Relaxed surfaces of Ti8O15 (P-1)

Miller indices refer to the conventional cell with roughly a = 5.5 Å, b = 7.1 Å, c = 13.4 Å, alpha = 100.6°, beta = 96.5°, gamma = 108.5°. A slab's termination, or an adsorbate's site, needn't be the most stable one. Unless it was free, the lattice is the bulk crystal's, which may come from another functional.

A (103) slab with H added as an adsorbate (1 H, 90 O and 48 Ti atoms, net moment 3 μB), relaxed in r2SCAN+U with the first 43 atoms held:
139
Lattice="7.1346 0 0 2.776 22.3551 0 0 0 23.9825" pbc="T T F"
O 3.039 19.563 6.155
O 8.927 22.323 6.193
O 4.974 2.677 6.406
O 3.314 15.178 6.548
O 3.821 5.373 6.608
O 2.681 8.085 6.709
O 1.616 10.867 6.866
O 7.965 13.673 6.884
O 6.639 16.25 6.869
O 8.926 17.369 7.038
Ti 8.664 15.397 7.131
O 5.418 18.95 7.164
O 7.671 19.996 7.166
Ti 9.519 20.927 7.189
O 4.24 21.728 7.32
O 3.719 0.368 7.375
Ti 5.544 1.221 7.368
Ti 4.934 15.492 7.408
Ti 7.176 18.11 7.413
O 0.264 2.079 7.533
O 2.521 3.087 7.549
Ti 3.502 18.38 7.455
Ti 4.36 3.894 7.576
Ti 5.969 20.832 7.582
O 1.33 5.782 7.667
Ti 3.166 6.595 7.736
O 7.276 8.479 7.708
Ti 1.995 1.192 7.79
O 6.204 4.782 7.774
Ti 1.93 9.249 7.818
O 6.223 11.17 7.939
Ti 8.047 12.141 7.878
Ti 0.807 3.884 7.979
O 5.021 7.477 7.996
Ti 6.772 6.585 8.135
Ti 4.523 12.142 8.164
Ti 5.561 9.281 8.29
O 3.825 10.165 8.319
O 5.231 13.95 8.284
O 4.305 16.785 8.463
O 2.979 19.498 8.681
O 8.935 22.128 8.739
O 2.642 12.706 8.755
O 4.917 2.474 8.943
O 8.648 15.331 8.945
O 3.653 5.229 9.169
O 2.444 7.928 9.245
O 7.236 17.986 9.179
O 6.001 20.725 9.344
O 8.418 10.614 9.451
O 2.005 1.127 9.565
O 0.874 3.806 9.759
O 7.323 13.044 9.848
O 6.912 6.563 9.91
O 5.951 9.352 10.026
Ti 3.029 11.068 10.143
O 4.876 12.043 10.144
Ti 2.077 13.96 10.269
O 6.085 15.751 10.342
O 3.785 14.695 10.449
Ti 7.943 16.541 10.432
Ti 6.731 11.197 10.469
Ti 5.629 13.897 10.483
O 2.553 17.404 10.575
O 4.822 18.483 10.628
Ti 8.969 22.026 10.585
Ti 4.343 16.641 10.713
Ti 6.644 19.297 10.656
O 8.441 20.109 10.723
O 4.428 0.45 10.835
Ti 4.954 2.347 10.785
O 3.6 21.167 10.757
Ti 5.411 21.997 10.839
O 6.694 1.49 10.902
Ti 3.048 19.336 10.858
O 5.517 4.221 11.033
Ti 3.712 5.059 10.993
Ti 1.39 2.354 11.061
Ti 2.615 7.767 11.096
O 3.237 3.211 11.153
Ti 7.271 5.013 11.235
Ti 6.32 7.851 11.338
O 4.474 6.899 11.351
O 3.429 9.609 11.376
O 2.365 12.401 11.49
O 1.973 5.883 11.603
O 8.398 15.014 11.659
O 7.265 17.782 11.869
O 7.998 8.421 12.005
O 6.032 20.559 12.134
O 2.034 0.931 12.319
O 6.813 11.052 12.278
O 5.646 13.761 12.333
O 4.343 16.471 12.526
O 0.665 3.536 12.551
O 6.701 6.285 12.736
O 3.112 19.168 12.729
O 9.065 21.789 12.826
O 4.976 2.137 13.011
O 5.526 8.713 13.137
O 4.041 5.032 13.239
Ti 3.704 9.699 13.209
Ti 2.527 12.31 13.324
Ti 4.82 6.814 13.352
O 2.994 7.712 13.419
Ti 8.449 15.049 13.534
Ti 1.279 6.756 13.621
O 4.286 11.559 13.562
Ti 7.36 9.611 13.697
O 3.126 14.145 13.688
Ti 7.279 17.683 13.666
O 1.968 10.476 13.785
Ti 6.169 12.281 13.824
Ti 4.917 14.899 13.804
O 7.967 13.091 13.852
Ti 6.077 20.432 13.904
Ti 5.762 0.581 14.034
O 6.683 15.907 14.003
O 9.033 16.929 13.962
Ti 3.663 17.803 14.027
Ti 2.102 0.807 14.094
Ti 4.341 3.45 14.061
O 5.542 18.558 14.107
O 7.805 19.569 14.167
Ti 0.624 3.518 14.342
Ti 9.62 20.4 14.307
O 4.376 21.282 14.331
O 6.636 22.328 14.327
O 0.349 1.545 14.472
O 2.652 2.667 14.613
O 1.332 5.232 14.625
O 7.702 8.052 14.649
O 6.586 10.799 14.818
O 5.942 3.726 14.929
O 5.503 13.61 14.904
O 4.253 16.244 15.149
O 3.138 18.979 15.277
O 9 21.739 15.35
H 4.859 16.417 15.872

A (103) slab with H added as an adsorbate (1 H, 90 O and 48 Ti atoms, net moment 3 μB), relaxed in r2SCAN+U with the first 43 atoms held:
139
Lattice="7.1346 0 0 2.776 22.3551 0 0 0 23.9825" pbc="T T F"
O 3.039 19.563 6.155
O 8.927 22.323 6.193
O 4.974 2.677 6.406
O 3.314 15.178 6.548
O 3.821 5.373 6.608
O 2.681 8.085 6.709
O 1.616 10.867 6.866
O 7.965 13.673 6.884
O 6.639 16.25 6.869
O 8.926 17.369 7.038
Ti 8.664 15.397 7.131
O 5.418 18.95 7.164
O 7.671 19.996 7.166
Ti 9.519 20.927 7.189
O 4.24 21.728 7.32
O 3.719 0.368 7.375
Ti 5.544 1.221 7.368
Ti 4.934 15.492 7.408
Ti 7.176 18.11 7.413
O 0.264 2.079 7.533
O 2.521 3.087 7.549
Ti 3.502 18.38 7.455
Ti 4.36 3.894 7.576
Ti 5.969 20.832 7.582
O 1.33 5.782 7.667
Ti 3.166 6.595 7.736
O 7.276 8.479 7.708
Ti 1.995 1.192 7.79
O 6.204 4.782 7.774
Ti 1.93 9.249 7.818
O 6.223 11.17 7.939
Ti 8.047 12.141 7.878
Ti 0.807 3.884 7.979
O 5.021 7.477 7.996
Ti 6.772 6.585 8.135
Ti 4.523 12.142 8.164
Ti 5.561 9.281 8.29
O 3.825 10.165 8.319
O 5.231 13.95 8.284
O 4.305 16.785 8.463
O 2.979 19.498 8.681
O 8.935 22.128 8.739
O 2.642 12.706 8.755
O 4.916 2.477 8.943
O 8.661 15.346 8.944
O 3.648 5.227 9.175
O 2.448 7.925 9.249
O 7.222 17.985 9.179
O 6.012 20.744 9.342
O 8.44 10.591 9.454
O 2.008 1.135 9.566
O 0.874 3.806 9.763
O 7.322 13.03 9.848
O 6.911 6.562 9.915
O 5.941 9.336 10.031
Ti 3.032 11.103 10.143
O 4.881 12.012 10.138
Ti 2.049 13.939 10.256
O 6.16 15.694 10.309
O 3.781 14.616 10.441
Ti 7.94 16.557 10.423
Ti 6.748 11.173 10.484
Ti 5.598 13.927 10.472
O 2.488 17.469 10.565
O 4.826 18.574 10.623
Ti 8.975 21.978 10.585
Ti 4.326 16.608 10.668
Ti 6.638 19.305 10.651
O 8.43 20.129 10.724
O 4.422 0.453 10.844
Ti 4.963 2.303 10.783
Ti 3.082 19.283 10.846
O 3.599 21.191 10.762
Ti 5.394 21.994 10.84
O 6.688 1.499 10.914
O 5.508 4.225 11.047
Ti 3.713 5.024 10.992
Ti 1.381 2.344 11.064
Ti 2.584 7.761 11.096
O 3.232 3.209 11.169
Ti 7.261 5.005 11.238
Ti 6.294 7.833 11.34
O 4.46 6.89 11.372
O 3.398 9.624 11.428
O 2.359 12.405 11.499
O 1.973 5.88 11.62
O 8.421 15.048 11.69
O 7.243 17.782 11.888
O 7.97 8.406 12.021
O 6.045 20.571 12.152
O 2.032 0.93 12.334
O 6.858 11.033 12.306
O 5.626 13.735 12.342
O 0.661 3.53 12.562
O 4.351 16.448 12.57
O 6.69 6.268 12.749
O 3.119 19.147 12.749
O 9.069 21.767 12.838
O 4.976 2.116 13.037
O 5.455 8.71 13.194
Ti 3.713 9.67 13.199
O 4.037 5.014 13.264
Ti 2.528 12.295 13.339
Ti 4.802 6.771 13.359
O 2.999 7.752 13.435
O 4.341 11.416 13.531
Ti 8.477 14.989 13.514
Ti 1.259 6.743 13.626
Ti 7.391 9.617 13.719
O 3.093 14.223 13.721
Ti 7.263 17.708 13.665
O 2.02 10.369 13.821
Ti 6.152 12.275 13.827
Ti 4.927 14.914 13.772
O 7.926 13.189 13.867
O 6.755 15.84 13.949
O 9.02 16.847 13.931
Ti 6.089 20.439 13.91
Ti 3.675 17.758 13.988
Ti 5.773 0.543 14.055
Ti 2.101 0.801 14.104
Ti 4.346 3.422 14.077
O 5.553 18.534 14.108
O 7.813 19.529 14.168
Ti 0.621 3.505 14.35
Ti 9.659 20.359 14.319
O 4.381 21.26 14.343
O 6.638 22.309 14.349
O 0.353 1.53 14.489
O 2.652 2.655 14.629
O 1.322 5.226 14.632
O 7.681 8.032 14.654
O 6.642 10.82 14.838
O 5.943 3.717 14.945
O 5.446 13.573 14.891
O 4.306 16.242 15.151
O 3.133 18.929 15.274
O 9.006 21.701 15.361
H 4.812 16.398 15.95

A (103) slab with H added as an adsorbate (1 H, 90 O and 48 Ti atoms, net moment 3 μB), relaxed in r2SCAN+U with the first 43 atoms held:
139
Lattice="7.1346 0 0 2.776 22.3551 0 0 0 23.9825" pbc="T T F"
O 3.039 19.563 6.155
O 8.927 22.323 6.193
O 4.974 2.677 6.406
O 3.314 15.178 6.548
O 3.821 5.373 6.608
O 2.681 8.085 6.709
O 1.616 10.867 6.866
O 7.965 13.673 6.884
O 6.639 16.25 6.869
O 8.926 17.369 7.038
Ti 8.664 15.397 7.131
O 5.418 18.95 7.164
O 7.671 19.996 7.166
Ti 9.519 20.927 7.189
O 4.24 21.728 7.32
O 3.719 0.368 7.375
Ti 5.544 1.221 7.368
Ti 4.934 15.492 7.408
Ti 7.176 18.11 7.413
O 0.264 2.079 7.533
O 2.521 3.087 7.549
Ti 3.502 18.38 7.455
Ti 4.36 3.894 7.576
Ti 5.969 20.832 7.582
O 1.33 5.782 7.667
Ti 3.166 6.595 7.736
O 7.276 8.479 7.708
Ti 1.995 1.192 7.79
O 6.204 4.782 7.774
Ti 1.93 9.249 7.818
O 6.223 11.17 7.939
Ti 8.047 12.141 7.878
Ti 0.807 3.884 7.979
O 5.021 7.477 7.996
Ti 6.772 6.585 8.135
Ti 4.523 12.142 8.164
Ti 5.561 9.281 8.29
O 3.825 10.165 8.319
O 5.231 13.95 8.284
O 4.305 16.785 8.463
O 2.979 19.498 8.681
O 8.935 22.128 8.739
O 2.642 12.706 8.755
O 4.918 2.476 8.947
O 8.662 15.351 8.93
O 3.652 5.224 9.176
O 7.232 18.014 9.18
O 2.451 7.918 9.25
O 6.001 20.746 9.344
O 8.434 10.583 9.459
O 2.01 1.132 9.567
O 0.876 3.805 9.762
O 7.276 13.015 9.83
O 6.913 6.563 9.915
O 5.935 9.333 10.034
Ti 3.019 11.109 10.148
O 4.865 12.032 10.152
Ti 2.005 13.904 10.263
O 6.107 15.753 10.359
Ti 7.939 16.558 10.422
Ti 6.736 11.178 10.478
Ti 5.591 13.924 10.47
O 3.836 14.733 10.457
O 2.565 17.419 10.587
O 4.826 18.502 10.625
Ti 8.974 22 10.582
Ti 4.325 16.601 10.701
Ti 6.628 19.315 10.651
O 8.446 20.117 10.726
O 4.43 0.45 10.842
Ti 4.964 2.325 10.785
Ti 3.07 19.316 10.849
O 3.606 21.175 10.762
Ti 5.407 22 10.842
O 6.695 1.491 10.91
O 5.516 4.222 11.043
Ti 3.715 5.038 10.993
Ti 1.388 2.348 11.063
Ti 2.596 7.763 11.094
O 3.239 3.209 11.164
Ti 7.27 5.01 11.238
Ti 6.3 7.838 11.341
O 4.466 6.893 11.366
O 3.399 9.622 11.433
O 2.375 12.386 11.538
O 1.978 5.88 11.615
O 8.418 15.064 11.731
O 7.263 17.819 11.897
O 7.979 8.403 12.025
O 6.036 20.573 12.154
O 2.036 0.932 12.332
O 6.857 11.031 12.309
O 5.637 13.733 12.344
O 4.372 16.482 12.538
O 0.666 3.531 12.559
O 6.697 6.269 12.747
O 3.123 19.158 12.737
O 9.072 21.774 12.835
O 4.981 2.122 13.028
O 5.467 8.709 13.188
Ti 3.714 9.682 13.204
O 4.044 5.021 13.259
Ti 4.811 6.78 13.364
O 3.004 7.744 13.44
Ti 2.55 12.285 13.36
Ti 8.485 14.997 13.516
Ti 1.267 6.75 13.627
O 4.358 11.422 13.56
Ti 7.396 9.616 13.716
O 3.117 14.23 13.716
Ti 7.267 17.712 13.665
O 2.021 10.367 13.833
Ti 6.184 12.268 13.824
Ti 4.94 14.887 13.783
O 7.945 13.18 13.875
O 9.035 16.87 13.934
Ti 6.088 20.44 13.915
Ti 5.774 0.559 14.048
O 6.757 15.864 13.954
Ti 3.666 17.77 14.008
Ti 2.106 0.806 14.103
Ti 4.351 3.432 14.075
O 5.556 18.547 14.113
O 7.817 19.546 14.176
Ti 0.629 3.511 14.347
Ti 9.65 20.379 14.311
O 4.383 21.271 14.344
O 6.642 22.319 14.347
O 0.355 1.535 14.483
O 2.653 2.659 14.626
O 1.333 5.227 14.628
O 7.683 8.03 14.657
O 6.656 10.815 14.843
O 5.951 3.72 14.94
O 5.471 13.581 14.898
O 4.308 16.25 15.143
O 3.141 18.945 15.272
O 9.011 21.714 15.357
H 4.879 16.429 15.894

A (103) slab with H added as an adsorbate (1 H, 90 O and 48 Ti atoms, net moment 3 μB), relaxed in r2SCAN+U with the first 43 atoms held:
139
Lattice="7.1346 0 0 2.776 22.3551 0 0 0 23.9825" pbc="T T F"
O 3.039 19.563 6.155
O 8.927 22.323 6.193
O 4.974 2.677 6.406
O 3.314 15.178 6.548
O 3.821 5.373 6.608
O 2.681 8.085 6.709
O 1.616 10.867 6.866
O 7.965 13.673 6.884
O 6.639 16.25 6.869
O 8.926 17.369 7.038
Ti 8.664 15.397 7.131
O 5.418 18.95 7.164
O 7.671 19.996 7.166
Ti 9.519 20.927 7.189
O 4.24 21.728 7.32
O 3.719 0.368 7.375
Ti 5.544 1.221 7.368
Ti 4.934 15.492 7.408
Ti 7.176 18.11 7.413
O 0.264 2.079 7.533
O 2.521 3.087 7.549
Ti 3.502 18.38 7.455
Ti 4.36 3.894 7.576
Ti 5.969 20.832 7.582
O 1.33 5.782 7.667
Ti 3.166 6.595 7.736
O 7.276 8.479 7.708
Ti 1.995 1.192 7.79
O 6.204 4.782 7.774
Ti 1.93 9.249 7.818
O 6.223 11.17 7.939
Ti 8.047 12.141 7.878
Ti 0.807 3.884 7.979
O 5.021 7.477 7.996
Ti 6.772 6.585 8.135
Ti 4.523 12.142 8.164
Ti 5.561 9.281 8.29
O 3.825 10.165 8.319
O 5.231 13.95 8.284
O 4.305 16.785 8.463
O 2.979 19.498 8.681
O 8.935 22.128 8.739
O 2.642 12.706 8.755
O 4.921 2.469 8.935
O 8.669 15.353 8.929
O 3.652 5.22 9.175
O 2.443 7.908 9.243
O 7.234 18.017 9.182
O 6 20.743 9.345
O 8.437 10.586 9.46
O 2.004 1.13 9.567
O 0.87 3.812 9.764
O 7.281 13.02 9.842
O 6.912 6.567 9.915
O 5.947 9.332 10.03
O 4.858 12.034 10.15
Ti 3.028 11.079 10.159
Ti 2.019 13.898 10.26
O 6.112 15.76 10.373
Ti 7.94 16.556 10.421
Ti 6.733 11.183 10.469
Ti 5.597 13.913 10.512
O 3.839 14.744 10.472
O 2.57 17.423 10.592
O 4.829 18.508 10.629
Ti 8.969 22.002 10.573
Ti 4.333 16.595 10.695
Ti 6.633 19.316 10.656
O 8.444 20.119 10.731
O 4.424 0.449 10.838
Ti 4.961 2.333 10.765
Ti 3.074 19.313 10.841
O 3.603 21.181 10.764
Ti 5.406 22 10.839
O 6.693 1.487 10.906
O 5.517 4.209 11.035
Ti 3.702 5.036 11.004
Ti 1.382 2.351 11.056
O 3.239 3.183 11.148
Ti 2.612 7.74 11.071
Ti 7.254 5.019 11.241
O 4.468 6.888 11.368
Ti 6.302 7.861 11.358
O 3.406 9.572 11.409
O 1.963 5.873 11.62
O 2.384 12.365 11.562
O 8.444 15.061 11.729
O 7.279 17.827 11.911
O 8.023 8.334 12.043
O 6.026 20.577 12.165
O 2.029 0.929 12.337
O 6.852 11.04 12.293
O 5.654 13.732 12.346
O 4.379 16.496 12.547
O 0.658 3.521 12.561
O 3.126 19.188 12.736
O 6.632 6.266 12.788
O 9.041 21.811 12.835
O 4.991 2.105 13.028
O 5.552 8.762 13.149
O 4.027 4.964 13.208
Ti 3.72 9.693 13.217
Ti 4.792 6.816 13.372
Ti 2.538 12.281 13.361
O 3.054 7.672 13.517
Ti 8.501 15.001 13.515
Ti 1.245 6.786 13.634
O 4.305 11.547 13.573
Ti 7.333 9.655 13.714
O 3.114 14.169 13.723
Ti 7.296 17.705 13.675
O 1.983 10.466 13.823
Ti 6.132 12.318 13.803
O 7.98 13.166 13.851
Ti 4.932 14.974 13.906
O 6.783 15.86 13.919
O 9.043 16.864 13.949
Ti 6.088 20.432 13.921
Ti 5.738 0.613 13.985
Ti 2.102 0.809 14.099
Ti 4.332 3.452 14.076
Ti 3.764 17.626 14.1
O 5.587 18.562 14.122
O 7.841 19.582 14.17
Ti 2.567 20.24 14.22
Ti 0.626 3.525 14.346
O 4.375 21.281 14.378
O 6.661 22.324 14.364
O 0.332 1.495 14.521
O 2.629 2.661 14.624
O 1.302 5.228 14.623
O 7.705 8.054 14.669
O 6.603 10.839 14.829
O 5.939 3.712 14.937
O 5.517 13.598 14.927
O 4.338 16.252 15.089
O 3.145 18.96 15.279
O 9.001 21.706 15.475
H 9.697 22.028 16.056

A (103) slab (90 O and 48 Ti atoms, net moment 4 μB), relaxed in r2SCAN+U with the first 43 atoms held:
138
Lattice="7.1346 0 0 2.776 22.3551 0 0 0 23.9825" pbc="T T F"
O 3.039 19.563 6.155
O 8.927 22.323 6.193
O 4.974 2.677 6.406
O 3.314 15.178 6.548
O 3.821 5.373 6.608
O 2.681 8.085 6.709
O 1.616 10.867 6.866
O 7.965 13.673 6.884
O 6.639 16.25 6.869
O 8.926 17.369 7.038
Ti 8.664 15.397 7.131
O 5.418 18.95 7.164
O 7.671 19.996 7.166
Ti 9.519 20.927 7.189
O 4.24 21.728 7.32
O 3.719 0.368 7.375
Ti 5.544 1.221 7.368
Ti 4.934 15.492 7.408
Ti 7.176 18.11 7.413
O 0.264 2.079 7.533
O 2.521 3.087 7.549
Ti 3.502 18.38 7.455
Ti 4.36 3.894 7.576
Ti 5.969 20.832 7.582
O 1.33 5.782 7.667
Ti 3.166 6.595 7.736
O 7.276 8.479 7.708
Ti 1.995 1.192 7.79
O 6.204 4.782 7.774
Ti 1.93 9.249 7.818
O 6.223 11.17 7.939
Ti 8.047 12.141 7.878
Ti 0.807 3.884 7.979
O 5.021 7.477 7.996
Ti 6.772 6.585 8.135
Ti 4.523 12.142 8.164
Ti 5.561 9.281 8.29
O 3.825 10.165 8.319
O 5.231 13.95 8.284
O 4.305 16.785 8.463
O 2.979 19.498 8.681
O 8.935 22.128 8.739
O 2.642 12.706 8.755
O 4.928 2.466 8.935
O 8.669 15.354 8.928
O 3.66 5.226 9.131
O 7.236 18.019 9.18
O 2.43 7.899 9.296
O 6.002 20.768 9.35
O 8.444 10.573 9.456
O 1.994 1.125 9.573
O 0.894 3.809 9.774
O 7.282 13.015 9.832
O 6.885 6.564 9.915
O 5.931 9.343 10.03
O 4.854 12.024 10.148
Ti 3.027 11.089 10.161
Ti 2.015 13.908 10.258
O 6.116 15.758 10.369
Ti 7.945 16.564 10.422
Ti 6.737 11.183 10.469
Ti 5.595 13.924 10.51
O 3.84 14.737 10.468
O 2.574 17.423 10.593
O 4.839 18.506 10.631
Ti 6.636 19.321 10.649
Ti 8.985 21.981 10.586
Ti 4.333 16.6 10.703
O 8.453 20.134 10.718
O 4.449 0.449 10.84
Ti 4.96 2.345 10.779
O 3.627 21.188 10.755
Ti 5.415 22.019 10.838
O 6.762 1.517 10.886
Ti 3.088 19.307 10.895
O 5.56 4.175 11.028
Ti 3.703 5.035 10.997
Ti 1.391 2.343 11.06
O 3.177 3.075 11.09
Ti 2.587 7.788 11.094
Ti 7.25 5.016 11.226
O 4.402 6.991 11.348
Ti 6.28 7.879 11.347
O 3.346 9.533 11.414
O 1.924 5.986 11.613
O 2.381 12.37 11.563
O 8.439 15.066 11.729
O 7.281 17.838 11.897
O 8.04 8.364 11.977
O 6.033 20.604 12.132
O 2.022 0.94 12.304
O 6.849 11.044 12.289
O 5.658 13.722 12.334
O 0.715 3.533 12.504
O 4.376 16.489 12.538
O 6.607 6.283 12.744
O 3.12 19.185 12.735
O 9.078 21.805 12.797
O 4.984 2.143 13.001
O 4.01 4.96 13.144
O 5.535 8.776 13.124
Ti 3.716 9.708 13.261
Ti 4.763 6.817 13.352
Ti 2.525 12.319 13.363
O 3.042 7.687 13.543
Ti 8.49 15.033 13.517
Ti 1.239 6.791 13.613
O 4.282 11.567 13.571
Ti 7.309 9.702 13.719
O 3.097 14.182 13.721
Ti 7.287 17.737 13.666
O 1.977 10.489 13.824
Ti 6.109 12.379 13.802
O 7.967 13.181 13.854
Ti 4.911 15.053 13.918
O 6.767 15.875 13.917
O 9.024 16.879 13.939
Ti 6.085 20.454 13.9
Ti 5.778 0.562 14.028
Ti 4.345 3.45 14.044
Ti 2.107 0.818 14.099
Ti 3.725 17.72 14.111
O 5.565 18.585 14.09
O 7.816 19.577 14.154
Ti 0.626 3.53 14.324
Ti 9.658 20.364 14.294
O 4.39 21.304 14.334
O 6.639 22.349 14.321
O 0.361 1.562 14.463
O 2.653 2.673 14.611
O 1.317 5.243 14.586
O 7.679 8.069 14.625
O 6.577 10.86 14.828
O 5.976 3.771 14.886
O 5.495 13.627 14.922
O 4.314 16.291 15.083
O 3.13 18.984 15.289
O 9.013 21.735 15.328
